Relaxed surfaces of CaP2N2O6H6 (P-3)

Miller indices refer to the conventional cell with roughly a = 5.8 Å, c = 5.7 Å. A slab's termination, or an adsorbate's site, needn't be the most stable one. Unless it was free, the lattice is the bulk crystal's, which may come from another functional.

A (01-11) slab (3 Ca, 18 H, 6 N, 18 O and 6 P atoms), relaxed in r2SCAN+rVV10:
51
Lattice="5.9254 0 0 -2.9627 7.3867 0 0 0 26.3261" pbc="T T F"
H 2.593 0.742 7.457
O 2.58 6.876 7.965
H 3.999 0.037 8.105
N 3.002 0.356 8.304
H -0.532 6.919 8.586
O -1.544 5.583 9.248
P 2.955 6.106 9.189
O 4.1 2.502 9.255
O 1.569 2.143 9.515
P 2.973 1.588 9.625
Ca -0.022 3.84 9.62
O 1.897 5.147 9.708
H 0.528 0.816 10.15
N -2.955 7.368 10.482
H 4.961 0.267 10.706
O 3.207 0.741 10.86
H 2.553 4.4 11.122
H -2.5 7.025 11.347
O -0.272 3.349 11.801
H 3.928 3.731 11.858
N 2.955 4.054 12.024
H 2.399 3.242 12.359
O -1.845 6.242 12.826
P 0.004 2.565 13.063
Ca 2.963 0.257 13.163
O 1.393 1.987 13.152
O 1.569 5.913 13.174
P 2.959 5.336 13.263
O 4.808 1.658 13.5
H 0.564 4.659 13.968
N 0.008 3.847 14.302
H -0.966 4.169 14.468
O 3.235 4.551 14.525
H 5.463 0.876 14.979
H 0.409 3.501 15.204
O -0.244 7.159 15.467
H 0.965 0.247 15.62
N -0.008 0.532 15.844
H 2.435 7.084 16.176
O 1.065 2.754 16.618
Ca 2.984 4.06 16.706
P -0.01 6.313 16.701
O 1.394 5.758 16.812
P 0.007 1.794 17.137
O 4.506 2.317 17.078
O -1.137 5.398 17.071
H 3.494 0.982 17.74
N 2.923 0.157 18.022
H 1.927 0.477 18.221
O 0.383 1.024 18.361
H 0.37 7.158 18.869
